Relaxed point defects in Ca4ZrN4 (P-1)

Each is one defect in a periodic cell, named by the atoms that it adds and removes. Nearby atoms may have rearranged, and its site needn't be the most stable one. Unless it was free, the lattice is the bulk crystal's, which may come from another functional.

One interstitial Na atom (Ca24N24NaZr6, charge +1), loosely relaxed in r2SCAN:
55
Lattice="8.3603 5.696 -0.0012 0.8169 -5.4453 -8.7593 -0.8204 5.9407 -8.7665" pbc="T T T"
N 4.175 3.326 -14.202
N 8.296 6.029 -14.227
Ca 2.047 1.81 -13.999
Ca 6.344 4.469 -13.69
Ca 7.327 7.532 -12.57
Ca 5.09 1.821 -12.495
Ca 1.023 -1.072 -12.311
Ca 3.269 4.636 -12.317
N 5.267 6.112 -12.195
N 3.034 0.419 -12.145
N 1.132 3.111 -12.131
N 7.241 3.066 -12.035
Zr 2.293 1.91 -10.854
Zr 8.419 1.871 -10.773
Zr 4.567 7.571 -10.847
N 6.29 8.722 -10.574
N 1.757 -2.627 -10.489
N 3.994 3.089 -10.534
Ca -0.08 4.436 -10.505
Ca 5.995 4.473 -10.465
Ca 3.763 -1.218 -10.445
N 1.394 1.169 -9.157
N 3.682 6.82 -9.153
N 7.474 1.116 -9.073
Ca 5.126 1.683 -8.93
Ca 1.39 7.351 -8.859
Ca 7.44 7.317 -8.842
Ca 0.956 -1.107 -8.732
Ca 3.152 4.543 -8.717
N 7.016 5.021 -8.408
N 0.856 5.086 -8.404
N 4.827 -0.621 -8.342
N 2.177 -2.542 -7.065
Ca 2.325 1.748 -7.059
Ca 8.655 1.854 -7.141
N 4.338 3.091 -7.066
Ca 4.599 7.425 -7.055
N 6.559 8.824 -7.081
Na 6.556 0.395 -6.868
Zr 6.051 4.264 -6.753
Zr 3.838 -1.376 -6.69
Zr -0.102 4.307 -6.747
N 7.219 3.019 -5.523
N 1.075 3.105 -5.454
N 3.056 0.09 -5.382
N 5.328 5.732 -5.41
Ca 7.334 7.238 -5.225
Ca 4.934 1.661 -5.123
Ca 1.029 -1.339 -5.043
Ca 3.233 4.371 -5.043
Ca 1.994 1.623 -3.714
Ca 6.353 4.369 -3.592
N 8.333 5.87 -3.368
N 4.169 2.888 -3.272
Ca 6.258 4.188 -0.126

P in place of one Zr atom (Ca24N24PZr5, charge +1), loosely relaxed in r2SCAN:
54
Lattice="8.3603 5.696 -0.0012 0.8169 -5.4453 -8.7593 -0.8204 5.9407 -8.7665" pbc="T T T"
Ca 6.118 4.729 -17.421
N 3.944 3.481 -14.379
N 0.021 0.344 -14.187
Ca 2.043 1.85 -14.003
Ca 6.322 4.634 -13.835
Ca 5.08 1.874 -12.512
Ca 7.354 7.565 -12.52
Ca 3.268 4.632 -12.374
Ca 1.029 -1.068 -12.32
N 5.303 6.107 -12.177
N 3.066 0.411 -12.116
N 1.125 3.126 -12.08
N 7.241 3.1 -12.103
Zr 4.56 7.574 -10.862
Zr 2.309 1.918 -10.833
Zr 8.393 1.898 -10.797
N 1.768 -2.625 -10.454
Ca 3.757 -1.263 -10.452
N 4.027 3.069 -10.522
Ca 6.024 4.446 -10.464
N 6.224 8.791 -10.505
Ca -0.13 4.487 -10.445
N 7.377 1.069 -9.163
N 3.69 6.807 -9.163
N 1.389 1.222 -9.131
Ca 5.094 1.586 -8.793
Ca 7.411 7.33 -8.827
Ca 1.451 7.434 -8.774
Ca 1.042 -1.062 -8.675
Ca 3.143 4.532 -8.716
N 7.072 5.005 -8.383
N 0.856 5.17 -8.361
N 4.491 -0.826 -7.92
Ca 2.386 1.654 -7.055
Ca 8.533 1.772 -7.133
N 4.372 3.073 -7.053
Ca 4.525 7.487 -7.074
N 6.562 8.849 -7.047
N 2.337 -2.397 -6.931
Zr -0.059 4.306 -6.726
Zr 6.061 4.295 -6.734
P 3.722 -1.445 -6.563
N 3.15 -0.162 -5.545
N 1.118 3.047 -5.468
N 7.256 3.08 -5.494
N 5.282 5.793 -5.434
Ca 5.127 1.492 -5.288
Ca 7.317 7.262 -5.237
Ca 3.264 4.32 -5.053
Ca 1.044 -1.359 -5.043
Ca 2.028 1.581 -3.734
Ca 6.343 4.391 -3.563
N -0.013 0.21 -3.368
N 4.148 2.821 -3.335

P in place of one Zr atom (Ca24N24PZr5, charge -1), loosely relaxed in r2SCAN:
54
Lattice="8.3603 5.696 -0.0012 0.8169 -5.4453 -8.7593 -0.8204 5.9407 -8.7665" pbc="T T T"
Ca 6.136 4.736 -17.397
N 4.108 3.556 -14.407
N 0.035 0.254 -14.091
Ca 1.967 1.936 -14.136
Ca 6.339 4.683 -13.797
Ca 5.099 1.909 -12.525
Ca 7.377 7.607 -12.491
Ca 3.292 4.646 -12.386
Ca 1.052 -1.045 -12.288
N 3.106 0.423 -12.115
N 7.256 3.098 -12.087
N 1.155 3.175 -12.109
N 5.328 6.112 -12.047
Zr 2.328 1.928 -10.872
Zr 8.411 1.895 -10.818
Zr 4.574 7.592 -10.787
N 1.789 -2.627 -10.492
N 4.034 3.085 -10.539
Ca -0.105 4.515 -10.475
N 6.268 8.796 -10.469
Ca 3.761 -1.256 -10.421
Ca 6.045 4.438 -10.425
N 7.278 1.016 -9.306
N 1.448 1.194 -9.161
N 3.66 6.838 -9.109
Ca 5.065 1.555 -8.783
Ca 7.485 7.327 -8.819
Ca 2.964 -3.896 -8.661
Ca 3.141 4.567 -8.731
Ca 1.082 -1.188 -8.595
N 0.861 5.094 -8.365
N 7.078 5.038 -8.342
N 4.444 -0.941 -8.141
Ca 8.234 1.611 -7.053
Ca 2.409 1.681 -7.058
N 4.359 3.125 -7.067
Ca 4.565 7.495 -7.063
N 1.677 -2.825 -6.997
N 6.615 8.813 -7.041
Zr -0.04 4.283 -6.69
Zr 6.041 4.326 -6.7
P 4.602 -0.89 -6.483
N 3.333 -0.056 -5.618
N 1.155 3.027 -5.446
N 7.126 3.122 -5.372
N 5.27 5.822 -5.404
Ca 1.101 -1.423 -5.227
Ca 5.17 1.599 -5.19
Ca 7.332 7.268 -5.227
Ca 3.262 4.349 -5.011
Ca 2.057 1.596 -3.698
Ca 6.354 4.433 -3.502
N 0.012 0.228 -3.397
N 4.172 2.85 -3.271

P in place of one Zr atom (Ca24N24PZr5, atomic moments summing to 0.4 μB), loosely relaxed in r2SCAN:
54
Lattice="8.3603 5.696 -0.0012 0.8169 -5.4453 -8.7593 -0.8204 5.9407 -8.7665" pbc="T T T"
Ca 2.118 1.987 -17.454
Ca 6.191 4.745 -17.41
N 4.088 3.575 -14.412
N 0.045 0.27 -14.094
Ca 1.972 1.918 -14.117
Ca 6.356 4.679 -13.795
Ca 5.116 1.881 -12.491
Ca 7.37 7.6 -12.49
Ca 1.052 -1.042 -12.285
Ca 3.297 4.651 -12.332
N 3.112 0.424 -12.112
N 7.249 3.106 -12.098
N 1.167 3.163 -12.105
N 5.307 6.113 -12.073
Zr 2.331 1.918 -10.858
Zr 8.412 1.901 -10.832
Zr 4.565 7.593 -10.795
N 1.792 -2.627 -10.496
N 4.036 3.088 -10.534
Ca -0.1 4.501 -10.489
N 6.262 8.792 -10.475
Ca 3.757 -1.254 -10.426
Ca 6.046 4.449 -10.435
N 7.303 1.038 -9.295
N 1.463 1.162 -9.15
N 3.634 6.854 -9.119
Ca 5.09 1.599 -8.791
Ca 7.494 7.341 -8.822
Ca 3.148 4.573 -8.719
Ca 1.028 -1.188 -8.62
N 0.856 5.063 -8.376
N 7.049 5.058 -8.349
N 4.551 -0.866 -8.08
Ca 8.286 1.641 -7.058
Ca 2.403 1.7 -7.063
N 4.363 3.117 -7.056
Ca 4.578 7.49 -7.083
N 1.758 -2.776 -7.001
N 6.608 8.822 -7.031
Zr -0.039 4.284 -6.688
Zr 6.038 4.334 -6.7
P 4.381 -1.03 -6.48
N 3.327 -0.083 -5.619
N 1.15 3.02 -5.448
N 7.147 3.124 -5.39
N 5.26 5.829 -5.409
Ca 1.087 -1.424 -5.203
Ca 5.177 1.605 -5.197
Ca 7.335 7.261 -5.231
Ca 3.261 4.347 -5.014
Ca 2.038 1.615 -3.674
Ca 6.356 4.425 -3.514
N 0.014 0.221 -3.399
N 4.166 2.848 -3.281

P in place of one Zr atom (Ca24N24PZr5, charge +1), loosely relaxed in HSE06:
54
Lattice="8.3603 5.696 -0.0012 0.8169 -5.4453 -8.7593 -0.8204 5.9407 -8.7665" pbc="T T T"
Ca 6.127 4.732 -17.42
N 3.942 3.489 -14.396
N 0.023 0.339 -14.19
Ca 2.04 1.851 -14.002
Ca 6.329 4.631 -13.827
Ca 5.081 1.867 -12.506
Ca 7.356 7.565 -12.525
Ca 3.274 4.631 -12.385
Ca 1.029 -1.069 -12.322
N 5.304 6.112 -12.175
N 3.065 0.414 -12.112
N 1.131 3.126 -12.079
N 7.241 3.094 -12.095
Zr 4.563 7.574 -10.862
Zr 2.308 1.919 -10.836
Zr 8.396 1.899 -10.8
Ca 3.748 -1.268 -10.453
N 4.019 3.069 -10.525
Ca 6.021 4.443 -10.461
N 6.221 8.787 -10.506
N 1.756 -2.623 -10.443
Ca -0.129 4.486 -10.443
N 7.379 1.067 -9.179
N 3.694 6.814 -9.17
N 1.396 1.221 -9.139
Ca 5.102 1.594 -8.793
Ca 7.417 7.329 -8.824
Ca 1.451 7.427 -8.78
Ca 1.032 -1.058 -8.667
Ca 3.142 4.538 -8.716
N 7.062 5.007 -8.373
N 0.851 5.167 -8.35
N 4.486 -0.828 -7.92
Ca 2.383 1.661 -7.058
Ca 8.521 1.765 -7.135
N 4.376 3.075 -7.053
Ca 4.53 7.484 -7.077
N 6.567 8.85 -7.045
N 2.343 -2.397 -6.936
Zr -0.059 4.304 -6.722
Zr 6.061 4.293 -6.731
P 3.719 -1.444 -6.571
N 3.156 -0.165 -5.557
N 1.116 3.05 -5.469
N 7.256 3.083 -5.497
N 5.283 5.789 -5.435
Ca 5.124 1.497 -5.282
Ca 7.314 7.263 -5.232
Ca 1.05 -1.359 -5.043
Ca 3.268 4.317 -5.048
Ca 2.021 1.585 -3.728
Ca 6.347 4.389 -3.564
N -0.013 0.213 -3.366
N 4.147 2.817 -3.324

P in place of one Zr atom (Ca24N24PZr5, atomic moments summing to 0.3 μB), loosely relaxed in HSE06:
54
Lattice="8.3603 5.696 -0.0012 0.8169 -5.4453 -8.7593 -0.8204 5.9407 -8.7665" pbc="T T T"
N 3.926 3.506 -14.405
N 0.027 0.33 -14.176
Ca 2.06 1.849 -13.992
Ca 6.318 4.614 -13.826
Ca 7.348 7.566 -12.507
Ca 5.116 1.759 -12.402
Ca 3.28 4.614 -12.39
Ca 1.027 -1.078 -12.323
N 2.986 0.423 -12.153
N 5.307 6.099 -12.177
N 1.124 3.139 -12.086
N 7.243 3.1 -12.078
Zr 4.552 7.567 -10.881
Zr 2.289 1.919 -10.846
Zr 8.403 1.896 -10.77
N 1.771 -2.617 -10.472
Ca 3.819 -1.222 -10.499
N 4.006 3.069 -10.528
Ca 6.018 4.444 -10.469
N 6.224 8.767 -10.511
Ca -0.121 4.47 -10.437
N 1.367 1.22 -9.152
N 3.68 6.82 -9.178
N 7.529 1.161 -9.04
Ca 5.189 1.568 -8.838
Ca 7.397 7.331 -8.815
Ca 1.43 7.432 -8.799
Ca 1.028 -1.071 -8.693
Ca 6.945 -1.128 -8.7
Ca 3.157 4.535 -8.718
N 7.055 5.011 -8.383
N 0.875 5.15 -8.345
N 4.474 -0.798 -7.903
Ca 2.396 1.644 -7.086
Ca 8.564 1.799 -7.064
N 4.376 3.068 -7.066
Ca 4.509 7.515 -7.076
N 6.554 8.856 -7.048
N 2.33 -2.389 -6.935
Zr -0.068 4.302 -6.725
Zr 6.062 4.284 -6.736
P 3.704 -1.429 -6.567
N 3.135 -0.163 -5.544
N 1.103 3.029 -5.486
N 7.255 3.093 -5.48
N 5.27 5.792 -5.476
Ca 5.121 1.485 -5.298
Ca 7.3 7.257 -5.214
Ca 3.257 4.306 -5.073
Ca 1.035 -1.345 -5.029
Ca 2.011 1.583 -3.725
Ca 6.309 4.397 -3.54
N 4.127 2.751 -3.378
N -0.012 0.196 -3.339

P in place of one Zr atom (Ca24N24PZr5, charge -1), loosely relaxed in HSE06:
54
Lattice="8.3603 5.696 -0.0012 0.8169 -5.4453 -8.7593 -0.8204 5.9407 -8.7665" pbc="T T T"
Ca 6.149 4.741 -17.396
N 4.118 3.567 -14.416
N 0.038 0.252 -14.095
Ca 1.966 1.935 -14.14
Ca 6.346 4.69 -13.8
Ca 5.106 1.896 -12.508
Ca 7.372 7.604 -12.496
Ca 3.291 4.645 -12.398
Ca 1.05 -1.042 -12.292
N 3.102 0.429 -12.116
N 7.258 3.099 -12.087
N 1.158 3.168 -12.106
N 5.323 6.113 -12.047
Zr 2.327 1.926 -10.87
Zr 8.41 1.9 -10.824
Zr 4.573 7.588 -10.788
N 1.773 -2.618 -10.489
N 4.025 3.086 -10.541
Ca -0.104 4.507 -10.472
N 6.262 8.788 -10.469
Ca 3.757 -1.262 -10.422
Ca 6.042 4.435 -10.425
N 7.291 1.014 -9.317
N 1.457 1.186 -9.164
N 3.66 6.844 -9.115
Ca 5.086 1.567 -8.79
Ca 7.492 7.324 -8.819
Ca 2.952 -3.896 -8.655
Ca 3.136 4.575 -8.729
Ca 1.068 -1.196 -8.576
N 0.856 5.082 -8.356
N 7.059 5.043 -8.332
N 4.446 -0.943 -8.142
Ca 8.247 1.623 -7.056
Ca 2.404 1.69 -7.058
N 4.364 3.127 -7.071
Ca 4.571 7.493 -7.068
N 1.684 -2.824 -6.992
N 6.623 8.811 -7.04
Zr -0.039 4.282 -6.686
Zr 6.039 4.326 -6.693
P 4.596 -0.896 -6.491
N 3.346 -0.053 -5.628
N 1.151 3.028 -5.447
N 7.123 3.126 -5.374
N 5.266 5.82 -5.405
Ca 1.102 -1.423 -5.23
Ca 5.174 1.6 -5.19
Ca 7.33 7.266 -5.221
Ca 3.264 4.347 -5.01
Ca 2.042 1.607 -3.685
Ca 6.356 4.429 -3.505
N 0.012 0.23 -3.391
N 4.17 2.842 -3.268

Nb in place of one Zr atom (Ca24N24NbZr5, charge +1), loosely relaxed in r2SCAN:
54
Lattice="8.3603 5.696 -0.0012 0.8169 -5.4453 -8.7593 -0.8204 5.9407 -8.7665" pbc="T T T"
N 4.109 3.373 -14.258
N 0.013 0.329 -14.169
Ca 2.02 1.795 -13.976
Ca 6.327 4.603 -13.799
Ca 5.1 1.858 -12.486
Ca 7.343 7.555 -12.507
Ca 1.023 -1.07 -12.312
Ca 3.27 4.639 -12.288
N 5.286 6.118 -12.152
N 3.052 0.423 -12.138
N 1.138 3.118 -12.089
N 7.249 3.102 -12.087
Zr 2.316 1.905 -10.83
Zr 8.422 1.898 -10.812
Zr 4.547 7.593 -10.84
N 1.77 -2.618 -10.483
Ca 3.762 -1.244 -10.47
N 4.016 3.083 -10.504
Ca -0.118 4.464 -10.469
Ca 6.021 4.456 -10.472
N 6.248 8.768 -10.503
N 7.448 1.119 -9.154
N 3.63 6.839 -9.156
N 1.396 1.158 -9.144
Ca 5.156 1.632 -8.822
Ca 1.349 7.341 -8.83
Ca 7.44 7.341 -8.816
Ca 7.02 -1.173 -8.707
Ca 0.938 -1.116 -8.713
Ca 3.163 4.551 -8.696
N 6.997 5.044 -8.384
N 0.857 5.07 -8.382
N 4.666 -0.702 -8.265
Ca 2.346 1.734 -7.064
Ca 8.472 1.736 -7.085
Ca 4.586 7.423 -7.074
N 2.167 -2.529 -7.009
N 4.357 3.091 -7.041
N 6.568 8.83 -7.041
Nb 3.784 -1.415 -6.659
Zr -0.068 4.289 -6.713
Zr 6.043 4.302 -6.715
N 1.108 3.064 -5.451
N 7.235 3.083 -5.469
N 3.094 0.006 -5.435
N 5.298 5.776 -5.396
Ca 5.105 1.558 -5.231
Ca 7.324 7.261 -5.235
Ca 3.258 4.339 -5.052
Ca 0.995 -1.362 -5.017
Ca 2.032 1.609 -3.723
Ca 6.336 4.384 -3.545
N -0.005 0.19 -3.378
N 4.175 2.857 -3.331

Nb in place of one Zr atom (Ca24N24NbZr5, charge +1), relaxed in HSE06:
54
Lattice="8.3603 5.696 -0.0012 0.8169 -5.4453 -8.7593 -0.8204 5.9407 -8.7665" pbc="T T T"
N 4.105 3.381 -14.269
N 0.013 0.328 -14.171
Ca 2.015 1.792 -13.97
Ca 6.332 4.606 -13.801
Ca 5.101 1.851 -12.493
Ca 7.34 7.549 -12.501
Ca 1.025 -1.07 -12.316
Ca 3.272 4.639 -12.292
N 3.051 0.427 -12.13
N 1.138 3.117 -12.087
N 7.248 3.102 -12.086
N 5.283 6.117 -12.15
Zr 2.311 1.906 -10.83
Zr 8.416 1.897 -10.818
Zr 4.554 7.588 -10.838
N 1.756 -2.621 -10.479
Ca 3.754 -1.25 -10.465
N 4.011 3.076 -10.512
Ca -0.115 4.459 -10.461
Ca 6.019 4.451 -10.466
N 6.238 8.776 -10.504
N 7.453 1.117 -9.162
N 1.396 1.16 -9.15
N 3.634 6.836 -9.164
Ca 5.164 1.637 -8.82
Ca 1.353 7.338 -8.838
Ca 7.438 7.342 -8.827
Ca 7.023 -1.171 -8.694
Ca 0.931 -1.112 -8.71
Ca 3.163 4.547 -8.706
N 6.993 5.048 -8.375
N 0.857 5.071 -8.372
N 4.659 -0.705 -8.25
Ca 2.348 1.741 -7.071
Ca 8.467 1.74 -7.086
Ca 4.589 7.431 -7.084
N 2.179 -2.529 -7.011
N 4.363 3.097 -7.038
N 6.579 8.826 -7.038
Nb 3.779 -1.417 -6.659
Zr -0.071 4.293 -6.713
Zr 6.052 4.294 -6.715
N 1.107 3.07 -5.459
N 7.24 3.087 -5.464
N 3.102 0.003 -5.447
N 5.299 5.772 -5.412
Ca 5.108 1.565 -5.225
Ca 7.323 7.258 -5.227
Ca 1.002 -1.358 -5.018
Ca 3.264 4.337 -5.04
Ca 2.024 1.61 -3.727
Ca 6.331 4.389 -3.55
N -0.005 0.188 -3.372
N 4.175 2.848 -3.317

Nb in place of one Zr atom (Ca24N24NbZr5, atomic moments summing to 0.2 μB), relaxed in HSE06:
54
Lattice="8.3603 5.696 -0.0012 0.8169 -5.4453 -8.7593 -0.8204 5.9407 -8.7665" pbc="T T T"
N 4.107 3.39 -14.262
N 0.015 0.327 -14.173
Ca 2.022 1.79 -13.975
Ca 6.328 4.609 -13.807
Ca 5.105 1.831 -12.472
Ca 7.342 7.545 -12.493
Ca 1.024 -1.073 -12.314
Ca 3.262 4.641 -12.285
N 3.037 0.427 -12.129
N 1.131 3.108 -12.093
N 7.246 3.109 -12.084
N 5.281 6.116 -12.148
Zr 2.302 1.905 -10.829
Zr 8.407 1.895 -10.813
Zr 4.546 7.587 -10.839
N 1.757 -2.621 -10.485
Ca 3.778 -1.242 -10.478
N 4.005 3.075 -10.51
Ca -0.102 4.462 -10.473
Ca 6.02 4.454 -10.473
N 6.239 8.769 -10.507
N 3.638 6.845 -9.154
N 7.47 1.134 -9.135
N 1.39 1.164 -9.144
Ca 5.175 1.624 -8.828
Ca 1.352 7.323 -8.842
Ca 7.433 7.335 -8.824
Ca 7.027 -1.153 -8.705
Ca 0.933 -1.108 -8.718
Ca 3.16 4.562 -8.705
N 6.996 5.039 -8.386
N 0.856 5.061 -8.379
N 4.666 -0.706 -8.25
Ca 2.344 1.739 -7.066
Ca 8.468 1.74 -7.069
Ca 4.575 7.432 -7.071
N 2.179 -2.525 -7.011
N 4.365 3.096 -7.042
N 6.578 8.829 -7.037
Nb 3.783 -1.415 -6.659
Zr -0.066 4.294 -6.714
Zr 6.057 4.293 -6.72
N 1.106 3.066 -5.458
N 7.241 3.088 -5.462
N 3.103 0.005 -5.45
N 5.305 5.773 -5.423
Ca 5.111 1.562 -5.233
Ca 7.322 7.26 -5.223
Ca 3.26 4.345 -5.053
Ca 0.999 -1.35 -5.022
Ca 2.027 1.603 -3.711
Ca 6.321 4.391 -3.546
N -0.014 0.188 -3.367
N 4.173 2.839 -3.328

Y in place of one Ca atom (Ca23N24YZr6, atomic moments summing to 0.3 μB), loosely relaxed in r2SCAN:
54
Lattice="8.3603 5.696 -0.0012 0.8169 -5.4453 -8.7593 -0.8204 5.9407 -8.7665" pbc="T T T"
N 0.013 0.318 -14.152
N 4.162 3.339 -14.219
Ca 2.042 1.798 -13.987
Ca 6.314 4.582 -13.81
Ca 5.114 1.8 -12.475
Ca 7.342 7.548 -12.48
Ca 1.026 -1.076 -12.309
Ca 3.279 4.617 -12.312
N 2.996 0.414 -12.161
N 1.154 3.115 -12.084
N 7.273 3.124 -12.087
N 5.289 6.11 -12.14
Zr 2.307 1.883 -10.831
Zr 8.394 1.899 -10.804
Zr 4.545 7.587 -10.836
N 1.75 -2.626 -10.502
Ca 3.82 -1.215 -10.492
N 4.048 3.033 -10.464
Ca -0.088 4.428 -10.492
Ca 6.03 4.478 -10.491
N 6.25 8.766 -10.496
N 1.379 1.14 -9.153
N 3.601 6.847 -9.154
N 7.44 1.275 -9.032
Y 5.231 1.628 -8.867
Ca 7.435 7.345 -8.819
Ca 0.912 -1.157 -8.721
Ca 7.065 -1.11 -8.72
Ca 3.152 4.548 -8.711
N 0.837 5.042 -8.398
N 6.975 5.06 -8.393
N 4.758 -0.506 -8.34
Ca 2.34 1.713 -7.059
N 4.389 3.035 -7.115
Ca 4.583 7.423 -7.068
N 2.122 -2.564 -7.039
Ca 8.492 1.757 -7.004
N 6.582 8.808 -7.031
Zr 3.809 -1.389 -6.696
Zr -0.074 4.286 -6.706
Zr 6.06 4.274 -6.728
N 1.112 3.059 -5.464
N 3.062 0.052 -5.376
N 7.239 3.092 -5.44
N 5.283 5.741 -5.448
Ca 5.094 1.539 -5.229
Ca 7.325 7.241 -5.218
Ca 1.012 -1.351 -5.024
Ca 3.249 4.328 -5.04
Ca 2.033 1.595 -3.708
Ca 6.301 4.394 -3.537
N 4.177 2.819 -3.351
N 8.336 5.87 -3.339
Ca 2.118 1.39 -0.078

Y in place of one Ca atom (Ca23N24YZr6, charge +1), loosely relaxed in r2SCAN:
54
Lattice="8.3603 5.696 -0.0012 0.8169 -5.4453 -8.7593 -0.8204 5.9407 -8.7665" pbc="T T T"
N 0.103 0.379 -14.158
N 4.072 3.258 -14.195
Y 1.993 1.838 -13.933
Ca 6.315 4.577 -13.798
Ca 5.124 1.854 -12.481
Ca 7.313 7.544 -12.496
Ca 1.025 -1.077 -12.302
Ca 3.282 4.651 -12.298
N 3.01 0.49 -12.204
N 1.162 3.061 -12.174
N 5.286 6.113 -12.159
N 7.264 3.124 -12.086
Zr 2.316 1.905 -10.805
Zr 8.434 1.898 -10.815
Zr 4.553 7.589 -10.831
N 1.773 -2.613 -10.481
Ca 3.767 -1.239 -10.48
N 4.012 3.071 -10.491
Ca -0.11 4.447 -10.485
Ca 6.022 4.462 -10.466
N 6.271 8.753 -10.516
N 1.372 1.135 -9.155
N 7.488 1.138 -9.154
N 3.629 6.84 -9.151
Ca 5.194 1.645 -8.801
Ca 1.322 7.315 -8.834
Ca 7.429 7.336 -8.812
Ca 7.043 -1.157 -8.73
Ca 0.93 -1.144 -8.703
Ca 3.195 4.549 -8.703
N 4.732 -0.666 -8.397
N 0.883 5.01 -8.41
N 6.998 5.039 -8.376
Ca 2.348 1.741 -7.065
Ca 8.439 1.747 -7.072
Ca 4.585 7.43 -7.06
N 2.125 -2.639 -6.954
N 4.346 3.121 -7.022
N 6.574 8.848 -7.017
Zr 3.804 -1.394 -6.709
Zr -0.055 4.298 -6.724
Zr 6.051 4.296 -6.701
N 1.103 3.082 -5.458
N 3.067 0.066 -5.398
N 7.224 3.076 -5.445
N 5.312 5.773 -5.392
Ca 5.08 1.572 -5.224
Ca 7.327 7.263 -5.228
Ca 0.984 -1.319 -5.05
Ca 3.264 4.332 -5.048
Ca 2.047 1.611 -3.733
Ca 6.332 4.39 -3.546
N 0.006 0.177 -3.368
N 4.195 2.875 -3.313

Y in place of one Ca atom (Ca23N24YZr6, charge +1), relaxed in HSE06:
54
Lattice="8.3603 5.696 -0.0012 0.8169 -5.4453 -8.7593 -0.8204 5.9407 -8.7665" pbc="T T T"
N 0.014 0.322 -14.168
N 4.17 3.348 -14.233
Ca 2.033 1.808 -13.989
Ca 6.33 4.59 -13.806
Ca 5.105 1.838 -12.52
Ca 7.344 7.542 -12.498
Ca 1.03 -1.071 -12.323
Ca 3.287 4.618 -12.325
N 3.05 0.41 -12.133
N 1.167 3.107 -12.071
N 7.262 3.103 -12.092
N 5.289 6.114 -12.122
Zr 2.318 1.875 -10.825
Zr 8.405 1.911 -10.82
Zr 4.551 7.592 -10.822
N 1.741 -2.626 -10.49
Ca 3.757 -1.258 -10.473
Ca -0.093 4.431 -10.486
Ca 6.04 4.465 -10.48
N 6.24 8.781 -10.496
N 4.072 2.994 -10.442
N 1.387 1.145 -9.157
N 7.36 1.235 -9.132
N 3.61 6.851 -9.149
Y 5.17 1.658 -8.821
Ca 1.311 7.331 -8.829
Ca 7.438 7.346 -8.825
Ca 0.915 -1.141 -8.707
Ca 7.052 -1.143 -8.704
Ca 3.146 4.563 -8.708
N 4.72 -0.509 -8.383
N 0.836 5.053 -8.394
N 6.975 5.052 -8.373
Ca 8.474 1.752 -7.05
N 4.408 3.019 -7.105
Ca 4.598 7.42 -7.068
N 2.126 -2.56 -7.038
Ca 2.323 1.714 -7.047
N 6.59 8.819 -7.038
Zr 3.809 -1.386 -6.709
Zr -0.069 4.29 -6.711
Zr 6.066 4.277 -6.714
N 1.118 3.077 -5.464
N 7.245 3.091 -5.45
N 3.073 0.048 -5.384
N 5.293 5.736 -5.422
Ca 5.089 1.543 -5.196
Ca 7.328 7.249 -5.223
Ca 1.029 -1.357 -5.026
Ca 3.26 4.325 -5.02
Ca 2.03 1.591 -3.718
Ca 6.333 4.374 -3.557
N 4.189 2.85 -3.316
N 8.325 5.876 -3.346

Y in place of one Ca atom (Ca23N24YZr6, atomic moments summing to 0.3 μB), relaxed in HSE06:
54
Lattice="8.3603 5.696 -0.0012 0.8169 -5.4453 -8.7593 -0.8204 5.9407 -8.7665" pbc="T T T"
N 0.017 0.312 -14.161
N 4.161 3.343 -14.22
Ca 2.036 1.802 -13.981
Ca 6.32 4.583 -13.809
Ca 5.114 1.792 -12.476
Ca 7.337 7.543 -12.487
Ca 1.03 -1.08 -12.317
Ca 3.285 4.612 -12.312
N 2.991 0.418 -12.158
N 1.151 3.112 -12.075
N 7.274 3.123 -12.083
N 5.29 6.109 -12.127
Zr 2.305 1.88 -10.829
Zr 8.392 1.903 -10.806
Zr 4.543 7.586 -10.833
N 1.745 -2.629 -10.505
Ca 3.823 -1.21 -10.492
N 4.043 3.022 -10.455
Ca -0.096 4.427 -10.492
Ca 6.031 4.468 -10.486
N 6.242 8.761 -10.498
N 1.38 1.134 -9.16
N 3.597 6.854 -9.158
N 7.437 1.29 -9.041
Y 5.234 1.618 -8.868
Ca 1.294 7.33 -8.838
Ca 7.437 7.345 -8.821
Ca 0.91 -1.16 -8.721
Ca 7.065 -1.101 -8.727
Ca 3.153 4.553 -8.712
N 0.836 5.04 -8.398
N 6.973 5.062 -8.387
N 4.76 -0.501 -8.327
Ca 2.346 1.707 -7.063
N 4.402 3.03 -7.125
Ca 4.587 7.43 -7.07
N 2.126 -2.56 -7.039
Ca 8.484 1.76 -7.001
N 6.59 8.816 -7.038
Zr 3.809 -1.388 -6.693
Zr -0.07 4.287 -6.712
Zr 6.066 4.272 -6.729
N 1.114 3.062 -5.476
N 5.285 5.737 -5.46
N 3.063 0.044 -5.376
N 7.24 3.102 -5.439
Ca 5.093 1.535 -5.221
Ca 7.318 7.249 -5.217
Ca 1.017 -1.347 -5.017
Ca 3.258 4.324 -5.033
Ca 2.03 1.597 -3.715
Ca 6.298 4.397 -3.538
N 4.176 2.812 -3.341
N 8.332 5.876 -3.336
